Relaxed structures from a DFT study of these cases:
- Mg on In's site with added H near the interface of amorphous HfO2 on amorphous In3GaZn2O8
- Mg on In's site near the interface of amorphous HfO2 on amorphous In3GaZn2O8

They can include metastable forms and reference structures, such as a clean host or a free molecule. Learned potentials proposed many of the starting structures, and made any amorphous part.

A periodic cell (Ga10HHf40In29MgO160Zn20, charge +2), relaxed in HSE06:
261
Lattice="11 0 0 0 11 0 0 0 26.6804" pbc="T T T"
O 4.331 5.777 0.339
In 1.707 9.23 0.258
O 5.029 0.034 0.536
O 3.465 8.281 0.734
Ga 0.825 4.068 0.751
O 10.506 5.393 0.938
In 9.648 1.814 0.951
Zn 5.036 1.895 1.073
O 0.398 7.786 1.132
O 7.014 5.319 1.433
Zn 6.898 7.405 1.416
O 7.424 9.652 1.461
O 8.853 7.353 1.591
In 9.593 9.4 1.795
In 1.891 0.94 1.883
O 0.574 2.584 1.916
In 4.841 9.515 1.948
O 0.677 10.218 1.9
O 1.927 5.053 1.981
In 3.649 6.529 2.114
Zn 7.193 0.446 2.172
O 3.529 2.165 2.387
Zn 5.889 4.136 2.397
In 8.874 5.278 2.35
Ga 0.714 6.448 2.399
O 9.207 0.417 2.492
O 6.391 2.288 2.522
O 9.133 3.221 2.805
O 5.377 7.63 2.773
O 3.097 10.419 2.919
Zn 2.994 3.809 3.25
O 2.096 7.341 3.289
O 4.583 5.03 3.457
O 5.772 10.722 3.514
O 10.489 5.95 3.677
In 1.513 9.248 3.663
Zn 4.223 0.878 3.769
O 10.236 9.109 3.91
Zn 7.705 2.416 3.966
In 10.947 3.405 3.988
O 0.58 1.34 4.33
O 7.891 5.652 4.261
In 9.911 0.13 4.519
In 5.781 6.569 4.643
In 9.232 7.395 4.687
O 1.827 3.928 4.771
O 7.274 8.094 4.942
O 7.99 0.684 4.989
In 6.61 9.95 5.27
O 3.458 1.407 5.419
O 3.835 6.898 5.647
O 7.045 3.103 5.706
O 9.787 3.731 5.683
O 1.819 9.274 5.724
Ga 8.083 4.657 5.851
In 2.584 5.266 6.131
In 1.505 1.261 6.195
O 4.7 9.751 6.284
O 6.301 5.496 6.363
Ga 3.341 8.473 6.428
O 10.655 0.045 6.561
O 9.921 7.912 6.591
Ga 4.239 0.476 6.787
Zn 5.452 3.646 6.87
In 7.58 1.438 6.966
Zn 0.312 9.199 6.96
O 7.315 10.38 7.212
O 5.513 1.625 7.414
O 0.981 5.51 7.401
O 3.775 4.316 7.507
O 8.759 5.337 7.519
In 10.534 3.977 7.679
O 2.716 0.378 7.804
O 0.815 2.276 7.934
Ga 9.252 7.035 8.002
O 9.02 2.333 8.108
Zn 6.577 6.001 8.167
O 2.902 8.091 8.211
In 10.316 0.627 8.548
Zn 1.598 6.632 8.826
O 7.613 7.539 8.822
O 6.251 4.208 8.95
O 0.509 9.684 8.929
H 4.513 7.264 9.112
In 6.963 9.657 9.062
In 2.687 9.917 9.314
Zn 5.343 1.321 9.399
Zn 2.101 1.996 9.374
O 10.578 7.082 9.391
In 4.19 4.532 9.552
O 7.206 1.27 9.737
O 5.071 6.708 9.696
O 8.973 10.104 9.65
O 4.875 10.361 9.659
In 7.972 3.385 9.771
O 10.007 4.261 9.805
O 3.952 2.5 9.88
Ga 10.285 8.883 10.182
O 2.615 5.804 10.298
O 10.407 1.159 10.52
O 2.357 0.452 10.705
Ga 9.781 5.9 10.805
In 6.997 7.116 11.054
O 2.606 8.639 11.111
O 6.637 9.135 11.114
In 8.463 0.619 11.239
O 1.626 2.989 11.155
O 7.97 5.306 11.17
O 9.118 7.695 11.294
Mg 3.775 7.056 11.417
In 10.608 2.997 11.614
Ga 5.182 10.183 11.595
Zn 0.783 0.324 11.789
O 8.514 2.724 11.759
In 3.565 1.94 11.92
O 10.966 9.485 11.9
O 4.035 4.125 12.041
In 2.005 4.8 12.1
O 3.642 9.079 12.058
O 5.449 0.926 12.23
O 10.864 5.274 12.177
O 5.419 6.711 12.486
Zn 8.037 4.226 12.92
In 1.339 8.309 12.959
O 8.169 10.667 13.01
O 10.86 1.43 13.12
In 9.14 8.778 13.099
O 2.563 6.598 13.177
Ga 4.997 5.072 13.263
O 2.647 0.993 13.541
O 5.28 9.864 13.656
O 6.379 4.034 13.783
O 1.205 3.9 13.915
O 10.666 7.503 13.891
O 7.73 7.64 14.004
Zn 5.877 8.019 13.979
Hf 6.383 0.448 14.266
O 9.214 4.556 14.406
Hf 10.973 5.553 14.394
Zn 3.42 10.369 14.357
Zn 9.81 0.703 14.703
Hf 1.208 1.993 14.688
O 2.266 8.756 14.744
O 4.331 5.298 14.984
O 5.199 1.914 15.099
O 8.094 0.429 15.388
Hf 3.157 6.978 15.416
O 0.516 10.912 15.361
O 10.456 2.414 15.635
Zn 8.277 6.713 15.568
O 4.918 7.979 15.659
Hf 5.828 3.884 15.785
O 1.484 5.896 15.82
O 2.461 2.374 16.225
O 10.001 5.932 16.242
O 5.871 10.765 16.179
O 3.128 10.72 16.291
O 7.487 2.783 16.364
Hf 9.261 3.837 16.445
O 6.953 5.44 16.376
Hf 1.382 9.725 16.702
Hf 4.347 1.206 16.873
O 7.659 7.943 17.038
Hf 5.826 8.932 17.216
Hf 7.798 0.908 17.333
O 4.671 3.383 17.338
O 2.514 7.807 17.285
O 10.816 8.279 17.377
O 0.137 4.102 17.588
Hf 0.642 6.395 17.661
O 9.485 10.684 17.665
Hf 2.015 3.307 17.917
O 9.252 2.083 18.228
O 8.636 4.647 18.207
O 5.958 1.267 18.329
Hf 9.056 8.805 18.342
Hf 7.087 6.015 18.353
O 5.324 7.387 18.424
O 4.508 9.894 18.524
O 7.231 10.02 18.515
O 1.3 10.677 18.476
O 3.369 1.883 18.681
O 2.178 5.175 18.704
O 0.901 2.134 19.128
Hf 10.494 0.565 19.237
O 5.985 4.805 19.323
Hf 10.053 3.681 19.443
Hf 3.634 8.143 19.413
Hf 5.25 2.993 19.463
O 10.688 5.876 19.501
O 8.353 7.19 19.49
O 1.518 7.721 19.756
O 10.031 9.49 19.99
Hf 5.9 10.693 20.042
Hf 2.506 0.678 20.103
O 6.832 2.441 20.521
Hf 1.536 5.783 20.643
O 4.522 1.031 20.731
O 9.834 1.946 20.698
O 8.713 4.506 20.73
O 3.635 6.547 20.654
O 2.722 9.714 20.748
O 5.071 9.024 20.91
O 0.643 0.189 21.004
O 0.489 3.995 21.031
Hf 9.301 6.347 21.145
O 4.307 3.684 21.158
Hf 0.713 9.075 21.198
O 7.332 10.634 21.381
O 2.305 1.927 21.723
O 0.111 6.98 21.879
Hf 7.491 3.49 22.008
Hf 0.322 2.148 22.079
O 8.045 7.609 22.102
Hf 4.395 5.489 22.24
O 6.412 5.208 22.397
O 2.26 5.637 22.539
Hf 3.902 9.138 22.607
Hf 4.158 2.148 22.664
Hf 8.213 9.522 22.67
O 1.964 8.56 22.828
O 10.226 9.404 22.799
O 4.212 0.033 23.126
O 8.858 5.36 23.08
O 6.198 2.359 23.269
O 8.895 2.613 23.285
O 4.793 7.371 23.276
O 4.036 4.046 23.643
O 0.597 0.679 23.719
O 0.428 3.251 23.815
Hf 7.266 6.582 23.802
Hf 1.349 6.863 23.827
O 7.282 8.64 24.268
O 8.614 10.907 24.267
O 3.212 1.824 24.57
Hf 9.719 4.211 24.551
Hf 7.534 1.703 24.682
Hf 10.518 10.25 24.689
O 10.934 5.91 24.917
O 3.742 9.199 24.853
O 6.139 0.193 24.954
O 5.756 5.811 25.007
O 2.808 6.303 25.052
Hf 1.17 1.909 25.25
O 0.587 8.502 25.244
Hf 4.129 0.114 25.264
O 8.043 3.504 25.492
O 8.415 6.248 25.493
Hf 3.844 4.344 25.608
Hf 4.487 7.391 25.592
Hf 7.304 9.878 26.061
O 10.846 0.58 26.192
O 10.595 3.13 26.208
O 9.306 9.147 26.223
O 2.165 3.504 26.292
Zn 6.774 4.702 26.3
O 5.278 3.212 26.405
Hf 10.029 7.11 26.365
O 2.369 0.278 26.497
O 6.032 8.313 26.558
O 7.938 0.965 26.663

A periodic cell (Ga10HHf40In29MgO160Zn20), relaxed in HSE06:
261
Lattice="11 0 0 0 11 0 0 0 26.6804" pbc="T T T"
O 4.34 5.793 0.323
In 1.718 9.248 0.255
O 5.026 0.041 0.54
O 3.477 8.299 0.723
Ga 0.839 4.074 0.755
O 10.516 5.396 0.923
In 9.647 1.827 0.954
Zn 5.041 1.895 1.115
O 0.413 7.789 1.117
O 7.039 5.328 1.42
Zn 6.908 7.416 1.42
O 7.431 9.669 1.459
O 8.864 7.361 1.578
In 9.608 9.405 1.788
In 1.905 0.945 1.941
O 0.602 2.592 1.92
O 0.696 10.221 1.891
O 1.945 5.065 1.971
In 4.841 9.532 1.966
In 3.66 6.537 2.102
Zn 7.209 0.437 2.238
Zn 5.928 4.14 2.398
In 8.897 5.269 2.35
Ga 0.732 6.457 2.395
O 9.232 0.416 2.48
O 3.554 2.156 2.461
O 6.449 2.301 2.5
O 9.173 3.212 2.786
O 5.377 7.638 2.756
O 3.1 10.41 2.958
Zn 3.026 3.833 3.289
O 2.113 7.362 3.267
O 4.614 5.043 3.425
O 5.772 10.733 3.527
O 10.493 5.978 3.655
In 1.499 9.248 3.681
Zn 4.203 0.847 3.876
O 10.254 9.115 3.891
Zn 7.742 2.446 3.977
In 0.003 3.36 4.012
O 7.893 5.622 4.244
O 0.663 1.291 4.324
In 9.933 0.144 4.516
In 5.785 6.562 4.639
In 9.223 7.391 4.654
O 1.846 4.016 4.774
O 7.272 8.109 4.841
O 8.004 0.694 4.954
In 6.647 9.958 5.289
O 3.461 1.323 5.539
O 7.056 3.096 5.705
O 9.809 3.683 5.654
O 3.836 6.89 5.652
O 1.812 9.227 5.753
Ga 8.083 4.651 5.863
In 1.521 1.106 6.277
In 2.583 5.262 6.252
O 4.74 9.744 6.256
O 6.315 5.524 6.355
Ga 3.389 8.499 6.368
O 10.636 0.017 6.528
O 9.867 7.888 6.544
Zn 5.501 3.606 6.928
Ga 4.25 0.409 6.952
In 7.607 1.424 6.974
Zn 0.252 9.152 6.962
O 7.402 10.363 7.198
O 5.55 1.586 7.435
O 3.837 4.313 7.532
O 8.798 5.282 7.463
O 1.022 5.508 7.547
In 10.555 3.956 7.684
O 2.715 0.199 7.91
O 0.852 2.236 7.935
Ga 9.103 7.022 7.937
O 9.074 2.295 8.083
Zn 6.308 6.074 8.173
O 3.098 8.071 8.223
In 10.316 0.558 8.579
H 3.868 7.588 8.592
O 7.507 7.569 8.72
O 0.513 9.719 8.832
O 6.307 4.115 8.856
In 7.02 9.685 9.097
Zn 1.357 6.541 9.181
O 10.341 6.984 9.294
Zn 2.114 1.942 9.398
Zn 5.4 1.316 9.467
In 4.278 4.513 9.601
In 2.616 9.755 9.611
O 4.971 10.38 9.563
O 7.28 1.223 9.718
O 5.147 6.56 9.731
O 9.056 10.038 9.708
In 8.002 3.358 9.752
O 10.01 4.233 9.8
O 3.97 2.474 9.891
Ga 10.483 8.781 10.249
O 2.69 5.701 10.337
O 10.424 1.193 10.524
O 1.261 8.013 10.637
O 2.307 0.451 10.762
Ga 9.733 5.905 10.806
In 6.921 7.068 10.94
O 6.641 9.099 11.148
In 8.52 0.576 11.25
O 1.641 2.974 11.192
O 7.948 5.28 11.157
Mg 3.836 7.1 11.26
O 9.121 7.67 11.323
O 3.546 9.018 11.495
Ga 5.093 10.063 11.543
In 10.604 3.034 11.585
O 8.5 2.707 11.756
Zn 0.749 0.382 11.874
In 3.56 1.919 11.937
O 4.054 4.05 12.117
In 2.043 4.792 12.126
O 10.829 9.669 12.074
O 5.395 0.842 12.203
O 10.851 5.226 12.161
O 5.405 6.732 12.517
In 1.397 8.306 12.721
Zn 8.041 4.217 12.899
O 8.08 10.702 13.029
In 9.151 8.786 13.085
O 10.811 1.526 13.159
O 2.601 6.582 13.209
Ga 4.986 5.098 13.266
O 2.604 1.007 13.569
O 5.185 9.834 13.657
O 6.394 4.082 13.797
O 10.741 7.491 13.824
O 1.225 3.935 13.951
Zn 5.871 8.024 13.955
O 7.741 7.793 14.132
Hf 6.353 0.393 14.196
Zn 3.365 10.366 14.336
O 9.191 4.621 14.41
Hf 10.98 5.594 14.368
Zn 9.773 0.738 14.692
Hf 1.18 2.034 14.69
O 2.229 8.773 14.651
O 4.33 5.297 15.004
O 5.22 1.917 15.085
Hf 3.131 6.992 15.326
O 8.062 0.453 15.39
O 0.483 10.967 15.394
Zn 8.292 6.725 15.57
O 10.429 2.452 15.66
O 4.897 7.966 15.66
Hf 5.828 3.895 15.765
O 1.49 5.91 15.833
O 2.461 2.387 16.227
O 10.014 5.965 16.249
O 5.849 10.754 16.171
O 3.112 10.729 16.291
O 7.49 2.812 16.39
Hf 9.252 3.884 16.428
O 6.968 5.444 16.381
Hf 1.368 9.743 16.664
Hf 4.346 1.215 16.837
O 7.637 7.93 17.076
Hf 5.809 8.928 17.188
Hf 7.788 0.926 17.315
O 4.673 3.388 17.335
O 2.483 7.839 17.27
O 10.794 8.3 17.381
O 0.137 4.12 17.597
Hf 0.652 6.43 17.644
O 9.47 10.692 17.669
Hf 2.015 3.323 17.908
O 8.639 4.663 18.22
O 5.945 1.27 18.319
O 9.246 2.082 18.253
Hf 7.083 6.026 18.346
Hf 9.038 8.816 18.343
O 5.304 7.388 18.424
O 4.497 9.892 18.522
O 7.219 10.027 18.514
O 1.288 10.679 18.472
O 3.364 1.896 18.675
O 2.185 5.188 18.714
O 0.898 2.142 19.125
Hf 10.487 0.573 19.227
O 5.98 4.811 19.325
Hf 5.243 2.997 19.441
Hf 10.054 3.684 19.431
Hf 3.617 8.148 19.377
O 10.691 5.885 19.509
O 8.35 7.193 19.501
O 1.505 7.728 19.751
O 10.017 9.496 20
Hf 5.896 10.694 20.022
Hf 2.5 0.681 20.08
O 6.825 2.446 20.516
Hf 1.534 5.789 20.634
O 4.518 1.036 20.721
O 9.838 1.95 20.707
O 8.723 4.504 20.737
O 3.628 6.569 20.658
O 2.72 9.72 20.738
O 5.073 9.032 20.905
O 0.644 0.195 21
O 0.493 4 21.033
Hf 9.308 6.348 21.133
O 4.305 3.691 21.151
Hf 0.712 9.084 21.186
O 7.323 10.639 21.378
O 2.309 1.929 21.714
O 0.111 6.988 21.884
Hf 7.487 3.493 21.997
Hf 0.328 2.155 22.071
O 8.053 7.613 22.101
Hf 4.395 5.495 22.225
O 6.413 5.216 22.389
O 2.262 5.639 22.536
Hf 4.158 2.15 22.649
Hf 3.906 9.146 22.588
Hf 8.218 9.528 22.657
O 1.967 8.569 22.819
O 10.231 9.412 22.795
O 4.216 0.039 23.122
O 8.861 5.365 23.083
O 6.197 2.363 23.267
O 8.892 2.622 23.283
O 4.795 7.381 23.274
O 4.042 4.052 23.637
O 0.607 0.683 23.72
O 0.425 3.253 23.816
Hf 7.272 6.59 23.797
Hf 1.353 6.873 23.816
O 7.29 8.65 24.259
O 8.619 10.915 24.252
Hf 9.722 4.217 24.549
O 3.213 1.828 24.561
Hf 7.541 1.708 24.676
Hf 10.52 10.257 24.682
O 10.94 5.918 24.908
O 3.743 9.213 24.851
O 6.141 0.2 24.954
O 5.762 5.813 24.999
O 2.814 6.316 25.044
O 0.595 8.514 25.238
Hf 4.131 0.125 25.266
Hf 1.175 1.909 25.257
O 8.044 3.51 25.491
O 8.422 6.257 25.486
Hf 3.852 4.354 25.602
Hf 4.495 7.405 25.584
Hf 7.311 9.891 26.062
O 10.85 0.582 26.187
O 10.601 3.132 26.212
O 9.311 9.154 26.215
O 2.169 3.519 26.279
Zn 6.772 4.705 26.298
O 5.264 3.215 26.428
Hf 10.037 7.116 26.361
O 2.379 0.305 26.511
O 6.05 8.315 26.546
O 7.957 0.967 26.639

A periodic cell (Ga10HHf40In29MgO160Zn20), relaxed in HSE06:
261
Lattice="11 0 0 0 11 0 0 0 26.6804" pbc="T T T"
O 4.337 5.789 0.32
In 1.711 9.246 0.261
O 5.029 0.039 0.536
O 3.473 8.296 0.717
Ga 0.83 4.074 0.751
O 10.504 5.394 0.918
In 9.645 1.822 0.952
Zn 5.041 1.895 1.11
O 0.403 7.787 1.113
O 7.031 5.318 1.422
Zn 6.899 7.406 1.417
O 7.427 9.67 1.46
O 8.854 7.359 1.569
In 9.606 9.401 1.789
In 1.898 0.944 1.933
O 0.594 2.588 1.913
O 0.693 10.216 1.9
O 1.936 5.068 1.962
In 4.838 9.529 1.961
In 3.654 6.535 2.098
Zn 7.204 0.427 2.256
Zn 5.925 4.142 2.418
In 8.891 5.273 2.352
Ga 0.725 6.46 2.395
O 9.226 0.416 2.479
O 3.549 2.157 2.451
O 6.441 2.298 2.499
O 9.169 3.216 2.796
O 5.372 7.636 2.754
O 3.098 10.413 2.941
Zn 3.014 3.831 3.277
O 2.108 7.363 3.261
O 4.6 5.045 3.433
O 5.761 10.725 3.535
O 10.483 5.986 3.654
In 1.514 9.25 3.701
Zn 4.193 0.845 3.867
O 10.24 9.108 3.887
Zn 7.739 2.435 3.969
In 10.992 3.363 4.018
O 7.885 5.636 4.244
O 0.642 1.298 4.327
In 9.922 0.131 4.518
In 5.745 6.58 4.66
In 9.206 7.398 4.66
O 1.834 4.022 4.758
O 7.99 0.684 4.949
O 7.248 8.102 4.881
In 6.608 9.951 5.309
O 3.454 1.324 5.53
O 7.059 3.094 5.694
O 9.81 3.726 5.668
O 3.809 6.917 5.662
Ga 8.084 4.654 5.85
O 1.816 9.274 5.758
In 2.565 5.289 6.226
In 1.509 1.095 6.269
O 6.289 5.491 6.343
O 4.718 9.732 6.305
O 10.615 0.018 6.528
O 9.87 7.899 6.546
Ga 3.344 8.482 6.513
Ga 4.24 0.414 6.946
Zn 5.472 3.6 6.873
In 7.606 1.424 6.961
Zn 0.271 9.159 6.974
O 7.404 10.364 7.202
O 5.548 1.597 7.424
O 3.8 4.268 7.486
O 8.744 5.303 7.486
O 1.02 5.516 7.541
In 10.563 3.971 7.693
O 2.71 0.246 7.924
O 0.827 2.23 7.926
Ga 9.142 7.035 7.952
O 9.051 2.317 8.08
Zn 6.468 6.004 8.163
O 2.961 8.052 8.273
In 10.296 0.57 8.573
O 7.531 7.55 8.775
O 0.479 9.746 8.846
O 6.258 4.165 8.922
Zn 1.512 6.701 9.066
H 4.486 7.232 9.073
In 7.016 9.683 9.093
O 10.387 7.002 9.292
Zn 2.12 1.863 9.355
Zn 5.401 1.306 9.454
In 4.196 4.468 9.537
O 5.082 6.67 9.62
In 2.624 9.703 9.586
O 4.99 10.374 9.566
O 7.273 1.259 9.73
O 9.033 10.045 9.725
In 7.989 3.365 9.758
O 10.005 4.233 9.794
O 3.957 2.443 9.873
O 2.719 5.711 10.329
Ga 10.497 8.798 10.257
O 10.415 1.195 10.521
O 1.265 8.032 10.675
O 2.314 0.412 10.751
Ga 9.786 5.91 10.779
In 7.03 7.13 11.014
O 7.969 5.305 11.139
O 1.646 2.961 11.179
O 6.649 9.121 11.16
In 8.513 0.582 11.252
O 9.166 7.678 11.341
Mg 3.772 7.108 11.356
O 3.559 9.025 11.529
Ga 5.089 10.073 11.544
In 10.609 3.032 11.573
O 8.505 2.72 11.758
Zn 0.755 0.388 11.858
In 3.55 1.907 11.92
O 4.052 4.038 12.101
In 2.043 4.786 12.106
O 10.823 9.691 12.093
O 5.393 0.844 12.207
O 10.865 5.228 12.158
O 5.429 6.709 12.457
In 1.393 8.334 12.74
Zn 8.057 4.233 12.892
O 8.083 10.706 13.034
In 9.172 8.805 13.11
O 10.821 1.532 13.154
Ga 4.998 5.08 13.24
O 2.63 6.595 13.183
O 2.61 1.004 13.565
O 5.203 9.832 13.667
O 6.408 4.079 13.785
O 10.751 7.499 13.841
O 1.239 3.942 13.946
Zn 5.871 8.014 13.938
O 7.742 7.736 14.064
Hf 6.359 0.399 14.196
Zn 3.379 10.368 14.332
O 9.197 4.626 14.406
Hf 10.986 5.593 14.366
Zn 9.781 0.749 14.691
Hf 1.19 2.039 14.681
O 2.241 8.773 14.656
O 4.344 5.303 14.977
O 5.221 1.922 15.082
Hf 3.142 6.991 15.323
O 8.071 0.452 15.388
O 0.489 10.967 15.391
Zn 8.29 6.72 15.553
O 4.911 7.961 15.648
O 10.44 2.458 15.654
Hf 5.833 3.896 15.755
O 1.499 5.912 15.825
O 2.466 2.391 16.224
O 10.019 5.967 16.245
O 5.857 10.762 16.172
O 3.121 10.732 16.286
O 7.495 2.813 16.38
Hf 9.257 3.885 16.426
O 6.97 5.446 16.373
Hf 1.376 9.746 16.661
Hf 4.35 1.221 16.835
O 7.647 7.94 17.049
Hf 5.814 8.932 17.182
Hf 7.79 0.927 17.312
O 4.682 3.392 17.329
O 2.496 7.837 17.266
O 10.803 8.302 17.374
O 0.139 4.122 17.594
Hf 0.656 6.431 17.64
O 9.472 10.694 17.665
Hf 2.015 3.324 17.906
O 9.25 2.085 18.246
O 8.64 4.664 18.214
O 5.948 1.273 18.317
Hf 7.084 6.027 18.339
Hf 9.044 8.817 18.333
O 5.313 7.391 18.416
O 4.5 9.892 18.517
O 7.221 10.023 18.509
O 1.292 10.682 18.467
O 3.369 1.901 18.672
O 2.187 5.189 18.708
O 0.901 2.143 19.121
Hf 10.49 0.574 19.223
O 5.984 4.815 19.321
Hf 5.247 3 19.438
Hf 10.055 3.686 19.428
Hf 3.621 8.148 19.374
O 10.692 5.888 19.502
O 8.35 7.196 19.489
O 1.508 7.729 19.744
O 10.022 9.496 19.991
Hf 5.897 10.694 20.019
Hf 2.503 0.683 20.077
O 6.828 2.451 20.511
Hf 1.534 5.791 20.63
O 4.52 1.036 20.718
O 9.839 1.951 20.702
O 8.722 4.508 20.731
O 3.63 6.568 20.651
O 2.722 9.72 20.732
O 5.074 9.032 20.902
O 0.645 0.196 20.995
O 0.494 4.002 21.028
O 4.306 3.692 21.147
Hf 9.306 6.351 21.128
Hf 0.713 9.085 21.182
O 7.325 10.639 21.373
O 2.309 1.93 21.709
O 0.111 6.99 21.878
Hf 7.489 3.496 21.995
Hf 0.329 2.156 22.069
O 8.05 7.614 22.095
Hf 4.394 5.495 22.222
O 6.412 5.216 22.386
O 2.261 5.643 22.531
Hf 4.159 2.151 22.647
Hf 3.907 9.146 22.586
Hf 8.216 9.528 22.655
O 1.967 8.569 22.815
O 10.23 9.411 22.791
O 4.213 0.04 23.118
O 8.859 5.365 23.076
O 6.197 2.364 23.26
O 8.892 2.622 23.279
O 4.796 7.379 23.268
O 4.039 4.052 23.633
O 0.603 0.684 23.716
O 0.424 3.254 23.812
Hf 7.269 6.59 23.794
Hf 1.351 6.875 23.814
O 8.618 10.915 24.247
O 7.288 8.65 24.257
Hf 9.718 4.218 24.546
O 3.211 1.828 24.558
Hf 7.54 1.707 24.672
Hf 10.519 10.255 24.68
O 3.747 9.212 24.844
O 6.139 0.2 24.948
O 10.937 5.918 24.904
O 5.76 5.813 24.997
O 2.812 6.316 25.039
O 0.594 8.515 25.235
Hf 4.13 0.124 25.264
Hf 1.172 1.909 25.253
O 8.038 3.512 25.483
O 8.419 6.254 25.479
Hf 3.847 4.351 25.599
Hf 4.493 7.404 25.581
Hf 7.307 9.893 26.064
O 10.85 0.578 26.186
O 10.595 3.128 26.206
O 9.307 9.154 26.212
O 2.162 3.52 26.275
Zn 6.763 4.698 26.299
O 5.259 3.208 26.417
Hf 10.03 7.114 26.358
O 2.377 0.3 26.507
O 6.047 8.313 26.545
O 7.957 0.968 26.632
